Relaxed structures from a DFT study of 3-hexyne adsorbed on diamond(100)-(2×1), with one H on each dimer atom

They can include metastable forms and reference structures, such as a clean host or a free molecule. Learned potentials proposed many of the starting structures, and made any amorphous part.

A slab (C134H42), relaxed in r2SCAN+rVV10 with the first 64 atoms held:
176
Lattice="10.0616 0 0 0 10.0616 0 0 0 32" pbc="T T F"
H 0 0.053 5.001
H 2.515 0.054 5
H 5.031 0.055 5
H 7.546 0.054 5
H 0 2.539 5.028
H 2.516 2.54 5.028
H 5.031 2.541 5.029
H 7.546 2.54 5.028
H 0 5.085 5
H 2.516 5.085 5
H 5.031 5.085 5.001
H 7.546 5.085 5
H 0 7.57 5.028
H 2.517 7.57 5.029
H 5.031 7.57 5.028
H 7.545 7.57 5.029
C 0 0.473 6.012
C 2.515 0.473 6.011
C 5.031 0.474 6.012
C 7.546 0.473 6.011
C 0 2.096 6.029
C 2.515 2.097 6.029
C 5.031 2.097 6.03
C 7.546 2.097 6.029
C 0 5.504 6.012
C 2.515 5.504 6.012
C 5.031 5.504 6.012
C 7.546 5.504 6.012
C 0 7.127 6.03
C 2.516 7.127 6.03
C 5.031 7.127 6.029
C 7.546 7.127 6.03
C 1.258 0.11 6.818
C 3.773 0.11 6.818
C 6.288 0.11 6.818
C 8.804 0.11 6.818
C 1.258 2.446 6.843
C 3.773 2.446 6.844
C 6.289 2.446 6.844
C 8.804 2.446 6.843
C 1.258 5.141 6.818
C 3.773 5.141 6.819
C 6.288 5.141 6.819
C 8.804 5.141 6.818
C 1.258 7.477 6.843
C 3.774 7.477 6.843
C 6.288 7.477 6.843
C 8.804 7.477 6.843
C 1.258 3.808 7.638
C 3.773 3.808 7.638
C 6.289 3.808 7.638
C 8.804 3.808 7.638
C 1.258 8.839 7.638
C 3.773 8.839 7.638
C 6.288 8.839 7.638
C 8.804 8.839 7.638
C 1.258 1.258 7.823
C 3.773 1.258 7.823
C 6.288 1.258 7.823
C 8.804 1.258 7.823
C 1.258 6.289 7.823
C 3.773 6.289 7.824
C 6.288 6.289 7.824
C 8.804 6.289 7.823
C 0 3.809 8.563
C 2.516 3.809 8.563
C 5.031 3.808 8.563
C 7.546 3.809 8.563
C 0 8.839 8.563
C 2.515 8.839 8.563
C 5.031 8.839 8.564
C 7.546 8.839 8.563
C 0 1.261 8.675
C 2.515 1.261 8.675
C 5.031 1.261 8.675
C 7.546 1.261 8.675
C 0 6.292 8.675
C 2.515 6.292 8.675
C 5.031 6.292 8.675
C 7.546 6.292 8.675
C 0 2.556 9.456
C 2.516 2.555 9.457
C 5.031 2.556 9.457
C 7.546 2.556 9.456
C 0 7.587 9.456
C 2.515 7.587 9.457
C 5.031 7.587 9.457
C 7.546 7.587 9.457
C 0 0.008 9.569
C 2.515 0.008 9.569
C 5.031 0.008 9.569
C 7.546 0.008 9.569
C 0 5.039 9.568
C 2.515 5.039 9.568
C 5.031 5.039 9.569
C 7.546 5.039 9.568
C 1.258 2.558 10.308
C 3.773 2.558 10.308
C 6.288 2.558 10.308
C 8.804 2.559 10.308
C 1.258 7.589 10.308
C 3.773 7.589 10.309
C 6.288 7.589 10.308
C 8.804 7.589 10.308
C 1.258 0.009 10.495
C 3.773 0.009 10.495
C 6.289 0.009 10.495
C 8.804 0.009 10.495
C 1.258 5.04 10.493
C 3.773 5.04 10.494
C 6.288 5.04 10.494
C 8.804 5.04 10.493
C 1.258 1.372 11.289
C 3.773 1.371 11.29
C 6.288 1.371 11.289
C 8.804 1.372 11.289
C 1.258 3.707 11.312
C 3.773 3.707 11.313
C 6.289 3.707 11.313
C 8.804 3.707 11.312
C 1.258 6.401 11.288
C 3.773 6.401 11.289
C 6.288 6.401 11.289
C 8.804 6.401 11.288
C 1.258 8.737 11.313
C 3.773 8.738 11.314
C 6.288 8.737 11.313
C 8.804 8.737 11.313
C 0 1.723 12.102
C 2.515 1.722 12.103
C 5.031 1.722 12.103
C 7.546 1.723 12.102
C 0 3.347 12.119
C 2.515 3.346 12.119
C 5.031 3.345 12.12
C 7.546 3.347 12.12
C 0 6.749 12.102
C 7.546 6.75 12.103
C 2.515 6.751 12.102
C 5.031 6.751 12.103
C 0 8.373 12.12
C 2.515 8.374 12.12
C 5.031 8.374 12.12
C 7.546 8.374 12.119
H 0.002 1.278 13.104
H 2.515 1.28 13.106
H 5.031 1.281 13.105
H 7.544 1.277 13.104
H 0 3.78 13.124
H 2.515 3.769 13.129
H 5.032 3.765 13.131
H 7.547 3.774 13.128
H -0.001 6.296 13.098
H 2.515 6.306 13.103
H 5.032 6.31 13.105
H 7.547 6.301 13.102
H 0.002 8.797 13.13
H 2.515 8.794 13.132
H 5.031 8.794 13.132
H 7.544 8.797 13.13
H 8.752 2.569 14.77
H 8.762 7.46 14.773
H 1.194 2.716 14.954
H 1.203 7.298 14.953
C 9.223 2.955 15.681
C 9.193 4.409 15.66
C 9.195 5.616 15.659
C 9.232 7.069 15.682
H 0.561 1.302 15.808
C 0.582 2.394 15.798
C 0.595 7.622 15.799
H 0.581 8.713 15.812
H 8.613 2.593 16.515
H 8.625 7.432 16.518
H 1.06 2.74 16.715
H 1.072 7.271 16.714

A slab (C134H42), relaxed in r2SCAN+rVV10 with the first 64 atoms held:
176
Lattice="10.0616 0 0 0 10.0616 0 0 0 32" pbc="T T F"
H 0 0.053 5.001
H 2.515 0.054 5
H 5.031 0.055 5
H 7.546 0.054 5
H 0 2.539 5.028
H 2.516 2.54 5.028
H 5.031 2.541 5.029
H 7.546 2.54 5.028
H 0 5.085 5
H 2.516 5.085 5
H 5.031 5.085 5.001
H 7.546 5.085 5
H 0 7.57 5.028
H 2.517 7.57 5.029
H 5.031 7.57 5.028
H 7.545 7.57 5.029
C 0 0.473 6.012
C 2.515 0.473 6.011
C 5.031 0.474 6.012
C 7.546 0.473 6.011
C 0 2.096 6.029
C 2.515 2.097 6.029
C 5.031 2.097 6.03
C 7.546 2.097 6.029
C 0 5.504 6.012
C 2.515 5.504 6.012
C 5.031 5.504 6.012
C 7.546 5.504 6.012
C 0 7.127 6.03
C 2.516 7.127 6.03
C 5.031 7.127 6.029
C 7.546 7.127 6.03
C 1.258 0.11 6.818
C 3.773 0.11 6.818
C 6.288 0.11 6.818
C 8.804 0.11 6.818
C 1.258 2.446 6.843
C 3.773 2.446 6.844
C 6.289 2.446 6.844
C 8.804 2.446 6.843
C 1.258 5.141 6.818
C 3.773 5.141 6.819
C 6.288 5.141 6.819
C 8.804 5.141 6.818
C 1.258 7.477 6.843
C 3.774 7.477 6.843
C 6.288 7.477 6.843
C 8.804 7.477 6.843
C 1.258 3.808 7.638
C 3.773 3.808 7.638
C 6.289 3.808 7.638
C 8.804 3.808 7.638
C 1.258 8.839 7.638
C 3.773 8.839 7.638
C 6.288 8.839 7.638
C 8.804 8.839 7.638
C 1.258 1.258 7.823
C 3.773 1.258 7.823
C 6.288 1.258 7.823
C 8.804 1.258 7.823
C 1.258 6.289 7.823
C 3.773 6.289 7.824
C 6.288 6.289 7.824
C 8.804 6.289 7.823
C 0 3.809 8.563
C 2.515 3.809 8.564
C 5.031 3.809 8.563
C 7.546 3.809 8.563
C 0 8.839 8.563
C 2.515 8.839 8.563
C 5.03 8.839 8.563
C 7.546 8.839 8.563
C 0 1.261 8.675
C 2.515 1.261 8.675
C 5.031 1.261 8.675
C 7.546 1.261 8.675
C 0 6.292 8.675
C 2.515 6.292 8.675
C 5.03 6.292 8.675
C 7.546 6.292 8.675
C 0 2.556 9.457
C 2.515 2.556 9.457
C 5.031 2.556 9.457
C 7.546 2.556 9.457
C 0 7.587 9.456
C 2.515 7.587 9.457
C 5.031 7.587 9.457
C 7.546 7.587 9.457
C 0 0.008 9.569
C 2.515 0.008 9.569
C 5.031 0.008 9.569
C 7.546 0.008 9.569
C 0 5.039 9.569
C 2.515 5.039 9.569
C 5.031 5.039 9.569
C 7.546 5.039 9.569
C 1.257 2.558 10.309
C 3.773 2.558 10.308
C 6.288 2.558 10.308
C 8.804 2.558 10.308
C 1.258 7.589 10.308
C 3.773 7.589 10.308
C 6.288 7.589 10.308
C 8.805 7.589 10.307
C 1.258 0.009 10.494
C 3.773 0.009 10.494
C 6.288 0.008 10.494
C 8.804 0.009 10.494
C 1.258 5.04 10.494
C 3.773 5.04 10.494
C 6.288 5.04 10.494
C 8.804 5.04 10.494
C 1.258 1.371 11.29
C 3.773 1.371 11.289
C 6.288 1.371 11.289
C 8.804 1.371 11.289
C 1.258 3.707 11.314
C 3.773 3.707 11.313
C 6.288 3.707 11.313
C 8.804 3.707 11.313
C 1.258 6.402 11.29
C 3.773 6.402 11.289
C 6.288 6.402 11.289
C 8.804 6.402 11.288
C 1.258 8.738 11.313
C 3.773 8.738 11.313
C 6.288 8.738 11.313
C 8.804 8.738 11.312
C 0 1.721 12.103
C 2.515 1.721 12.103
C 5.03 1.721 12.102
C 7.546 1.721 12.102
C 0 3.344 12.12
C 2.515 3.344 12.12
C 5.03 3.344 12.119
C 7.546 3.344 12.119
C 0 6.753 12.102
C 2.515 6.752 12.103
C 5.03 6.753 12.102
C 7.547 6.754 12.101
C 0 8.375 12.119
C 2.515 8.375 12.12
C 5.03 8.374 12.12
C 7.547 8.374 12.118
H -0.001 1.28 13.106
H 2.515 1.28 13.105
H 5.028 1.281 13.105
H 7.548 1.28 13.105
H -0.001 3.764 13.132
H 2.515 3.764 13.131
H 5.028 3.763 13.131
H 7.548 3.764 13.131
H 0 6.313 13.105
H 2.516 6.312 13.106
H 5.029 6.321 13.108
H 7.548 6.323 13.106
H 0 8.792 13.131
H 2.516 8.793 13.132
H 5.029 8.784 13.134
H 7.547 8.782 13.132
H 6.18 5.146 14.748
H 6.171 9.998 14.756
H 8.682 5.326 14.976
H 8.675 9.825 14.964
C 6.635 5.515 15.675
C 6.593 6.968 15.683
C 6.594 8.175 15.684
C 6.634 9.628 15.679
C 8.059 0.12 15.791
H 8.048 1.211 15.765
H 8.053 3.873 15.766
C 8.06 4.964 15.796
H 6.017 5.126 16.491
H 6.022 10.015 16.5
H 8.52 5.284 16.732
H 8.526 9.86 16.722

A slab (C134H42), relaxed in r2SCAN+rVV10 with the first 64 atoms held:
176
Lattice="10.0616 0 0 0 10.0616 0 0 0 32" pbc="T T F"
H 0 0.053 5.001
H 2.515 0.054 5
H 5.031 0.055 5
H 7.546 0.054 5
H 0 2.539 5.028
H 2.516 2.54 5.028
H 5.031 2.541 5.029
H 7.546 2.54 5.028
H 0 5.085 5
H 2.516 5.085 5
H 5.031 5.085 5.001
H 7.546 5.085 5
H 0 7.57 5.028
H 2.517 7.57 5.029
H 5.031 7.57 5.028
H 7.545 7.57 5.029
C 0 0.473 6.012
C 2.515 0.473 6.011
C 5.031 0.474 6.012
C 7.546 0.473 6.011
C 0 2.096 6.029
C 2.515 2.097 6.029
C 5.031 2.097 6.03
C 7.546 2.097 6.029
C 0 5.504 6.012
C 2.515 5.504 6.012
C 5.031 5.504 6.012
C 7.546 5.504 6.012
C 0 7.127 6.03
C 2.516 7.127 6.03
C 5.031 7.127 6.029
C 7.546 7.127 6.03
C 1.258 0.11 6.818
C 3.773 0.11 6.818
C 6.288 0.11 6.818
C 8.804 0.11 6.818
C 1.258 2.446 6.843
C 3.773 2.446 6.844
C 6.289 2.446 6.844
C 8.804 2.446 6.843
C 1.258 5.141 6.818
C 3.773 5.141 6.819
C 6.288 5.141 6.819
C 8.804 5.141 6.818
C 1.258 7.477 6.843
C 3.774 7.477 6.843
C 6.288 7.477 6.843
C 8.804 7.477 6.843
C 1.258 3.808 7.638
C 3.773 3.808 7.638
C 6.289 3.808 7.638
C 8.804 3.808 7.638
C 1.258 8.839 7.638
C 3.773 8.839 7.638
C 6.288 8.839 7.638
C 8.804 8.839 7.638
C 1.258 1.258 7.823
C 3.773 1.258 7.823
C 6.288 1.258 7.823
C 8.804 1.258 7.823
C 1.258 6.289 7.823
C 3.773 6.289 7.824
C 6.288 6.289 7.824
C 8.804 6.289 7.823
C 0 3.809 8.563
C 2.515 3.809 8.564
C 5.031 3.809 8.563
C 7.546 3.809 8.563
C 0 8.839 8.563
C 2.515 8.839 8.563
C 5.03 8.84 8.563
C 7.546 8.839 8.563
C 0 1.261 8.675
C 2.515 1.261 8.675
C 5.03 1.261 8.675
C 7.546 1.261 8.675
C 0 6.292 8.675
C 2.515 6.292 8.675
C 5.03 6.292 8.676
C 7.546 6.292 8.675
C 0 2.556 9.456
C 2.515 2.556 9.457
C 5.03 2.556 9.457
C 7.546 2.556 9.456
C 0 7.586 9.456
C 2.515 7.587 9.457
C 5.031 7.587 9.457
C 7.546 7.587 9.457
C 0 0.008 9.568
C 2.515 0.008 9.569
C 5.031 0.009 9.569
C 7.546 0.008 9.568
C 0 5.039 9.569
C 2.515 5.039 9.569
C 5.031 5.039 9.569
C 7.546 5.039 9.569
C 1.258 2.558 10.308
C 3.773 2.558 10.309
C 6.288 2.558 10.308
C 8.804 2.558 10.308
C 1.258 7.589 10.308
C 3.773 7.589 10.309
C 6.288 7.59 10.308
C 8.804 7.589 10.308
C 1.258 0.009 10.494
C 3.773 0.009 10.494
C 6.288 0.009 10.493
C 8.804 0.009 10.493
C 1.258 5.04 10.495
C 3.773 5.04 10.495
C 6.288 5.04 10.495
C 8.804 5.04 10.495
C 1.257 1.371 11.288
C 3.773 1.371 11.29
C 6.288 1.371 11.288
C 8.803 1.371 11.288
C 1.258 3.706 11.313
C 3.773 3.707 11.314
C 6.288 3.707 11.312
C 8.803 3.707 11.313
C 1.258 6.402 11.289
C 3.773 6.402 11.29
C 6.289 6.403 11.29
C 8.804 6.402 11.29
C 1.258 8.738 11.313
C 3.773 8.738 11.313
C 6.289 8.739 11.312
C 8.804 8.738 11.311
C -0.001 1.719 12.101
C 2.515 1.721 12.102
C 5.031 1.721 12.103
C 7.545 1.719 12.103
C 0 3.343 12.119
C 2.515 3.343 12.12
C 5.031 3.343 12.12
C 7.545 3.343 12.118
C 0 6.753 12.102
C 2.515 6.753 12.103
C 5.031 6.753 12.103
C 7.546 6.754 12.103
C -0.001 8.377 12.12
C 2.515 8.376 12.12
C 5.031 8.377 12.119
C 7.547 8.378 12.118
H 2.516 1.279 13.105
H 5.034 1.28 13.106
H 7.543 1.271 13.102
H 10.057 1.27 13.099
H 0.004 3.765 13.13
H 2.514 3.762 13.132
H 5.032 3.763 13.132
H 7.541 3.769 13.128
H 0.002 6.308 13.103
H 2.514 6.312 13.106
H 5.032 6.312 13.106
H 7.544 6.311 13.104
H 2.514 8.796 13.132
H 5.031 8.8 13.129
H 7.554 8.81 13.123
H 10.058 8.8 13.13
H 8.735 2.566 14.695
H 8.91 7.42 14.887
H 6.545 8.265 15.089
H 0.883 1.471 15.213
C 8.316 0.804 15.734
C 8.925 2.123 15.679
C 8.356 7.343 15.823
C 7.823 9.766 15.797
C 0.372 2.1 15.944
H 0.786 3.107 15.877
H 7.91 6.348 15.88
C 7.273 8.424 15.893
H 8.434 2.778 16.407
H 9.065 7.455 16.644
H 6.714 8.328 16.83
H 0.585 1.701 16.936

A slab (C134H42), relaxed in r2SCAN+rVV10 with the first 64 atoms held:
176
Lattice="10.0616 0 0 0 10.0616 0 0 0 32" pbc="T T F"
H 0 0.053 5.001
H 2.515 0.054 5
H 5.031 0.055 5
H 7.546 0.054 5
H 0 2.539 5.028
H 2.516 2.54 5.028
H 5.031 2.541 5.029
H 7.546 2.54 5.028
H 0 5.085 5
H 2.516 5.085 5
H 5.031 5.085 5.001
H 7.546 5.085 5
H 0 7.57 5.028
H 2.517 7.57 5.029
H 5.031 7.57 5.028
H 7.545 7.57 5.029
C 0 0.473 6.012
C 2.515 0.473 6.011
C 5.031 0.474 6.012
C 7.546 0.473 6.011
C 0 2.096 6.029
C 2.515 2.097 6.029
C 5.031 2.097 6.03
C 7.546 2.097 6.029
C 0 5.504 6.012
C 2.515 5.504 6.012
C 5.031 5.504 6.012
C 7.546 5.504 6.012
C 0 7.127 6.03
C 2.516 7.127 6.03
C 5.031 7.127 6.029
C 7.546 7.127 6.03
C 1.258 0.11 6.818
C 3.773 0.11 6.818
C 6.288 0.11 6.818
C 8.804 0.11 6.818
C 1.258 2.446 6.843
C 3.773 2.446 6.844
C 6.289 2.446 6.844
C 8.804 2.446 6.843
C 1.258 5.141 6.818
C 3.773 5.141 6.819
C 6.288 5.141 6.819
C 8.804 5.141 6.818
C 1.258 7.477 6.843
C 3.774 7.477 6.843
C 6.288 7.477 6.843
C 8.804 7.477 6.843
C 1.258 3.808 7.638
C 3.773 3.808 7.638
C 6.289 3.808 7.638
C 8.804 3.808 7.638
C 1.258 8.839 7.638
C 3.773 8.839 7.638
C 6.288 8.839 7.638
C 8.804 8.839 7.638
C 1.258 1.258 7.823
C 3.773 1.258 7.823
C 6.288 1.258 7.823
C 8.804 1.258 7.823
C 1.258 6.289 7.823
C 3.773 6.289 7.824
C 6.288 6.289 7.824
C 8.804 6.289 7.823
C 0 3.809 8.563
C 2.515 3.809 8.563
C 5.031 3.808 8.564
C 7.546 3.809 8.564
C 0 8.839 8.563
C 2.516 8.839 8.563
C 5.031 8.839 8.564
C 7.546 8.839 8.563
C 0 1.261 8.674
C 2.516 1.261 8.675
C 5.031 1.261 8.675
C 7.546 1.261 8.675
C 0 6.292 8.675
C 2.515 6.292 8.675
C 5.031 6.292 8.676
C 7.546 6.292 8.675
C 0 2.556 9.456
C 2.515 2.556 9.456
C 5.031 2.555 9.457
C 7.546 2.555 9.457
C 0 7.586 9.456
C 2.516 7.586 9.457
C 5.031 7.586 9.457
C 7.546 7.586 9.457
C 0 0.008 9.568
C 2.515 0.008 9.568
C 5.031 0.008 9.569
C 7.546 0.008 9.569
C 0 5.039 9.569
C 2.515 5.039 9.569
C 5.031 5.039 9.569
C 7.546 5.039 9.569
C 1.257 2.558 10.307
C 3.773 2.558 10.308
C 6.288 2.558 10.309
C 8.804 2.558 10.309
C 1.258 7.589 10.308
C 3.773 7.589 10.309
C 6.289 7.589 10.309
C 8.804 7.589 10.308
C 1.258 0.009 10.493
C 3.773 0.009 10.494
C 6.288 0.009 10.494
C 8.804 0.009 10.493
C 1.258 5.04 10.495
C 3.773 5.04 10.495
C 6.288 5.04 10.495
C 8.804 5.04 10.495
C 1.257 1.371 11.287
C 3.772 1.371 11.288
C 6.289 1.371 11.29
C 8.805 1.371 11.29
C 1.257 3.706 11.312
C 3.773 3.706 11.312
C 6.289 3.707 11.314
C 8.804 3.706 11.314
C 1.258 6.402 11.29
C 3.773 6.402 11.29
C 6.289 6.402 11.29
C 8.804 6.402 11.289
C 1.258 8.738 11.311
C 3.773 8.738 11.313
C 6.288 8.738 11.314
C 8.804 8.738 11.311
C 0.001 1.72 12.103
C 2.514 1.719 12.101
C 5.03 1.72 12.102
C 7.547 1.721 12.103
C 0.001 3.343 12.12
C 2.515 3.343 12.118
C 5.03 3.343 12.12
C 7.546 3.344 12.12
C 0 6.753 12.102
C 2.515 6.754 12.104
C 5.031 6.753 12.103
C 7.547 6.753 12.103
C 0 8.376 12.116
C 2.515 8.377 12.12
C 5.03 8.376 12.12
C 7.547 8.375 12.119
H 0.009 1.284 13.108
H 2.504 1.271 13.099
H 5.031 1.276 13.104
H 7.547 1.28 13.106
H 0.001 3.76 13.132
H 2.514 3.768 13.126
H 5.03 3.765 13.131
H 7.547 3.763 13.132
H 0 6.313 13.106
H 2.515 6.311 13.107
H 5.03 6.312 13.106
H 7.548 6.311 13.106
H 0.002 8.8 13.123
H 2.516 8.805 13.128
H 5.029 8.796 13.131
H 7.548 8.796 13.131
H 3.48 2.401 14.817
H 1.267 7.955 14.937
H 9.453 9.654 15.033
H 1.575 4.013 15.241
C 1.1 0.506 15.821
C 1.957 1.355 15.794
C 2.949 2.418 15.776
C 0.675 8.11 15.84
H 3.104 4.577 15.932
H 9.939 7.365 15.857
C 0.087 9.525 15.871
C 2.335 3.805 15.995
H 3.704 2.224 16.544
H 1.324 7.946 16.701
H 9.548 9.651 16.779
H 1.861 3.866 16.975
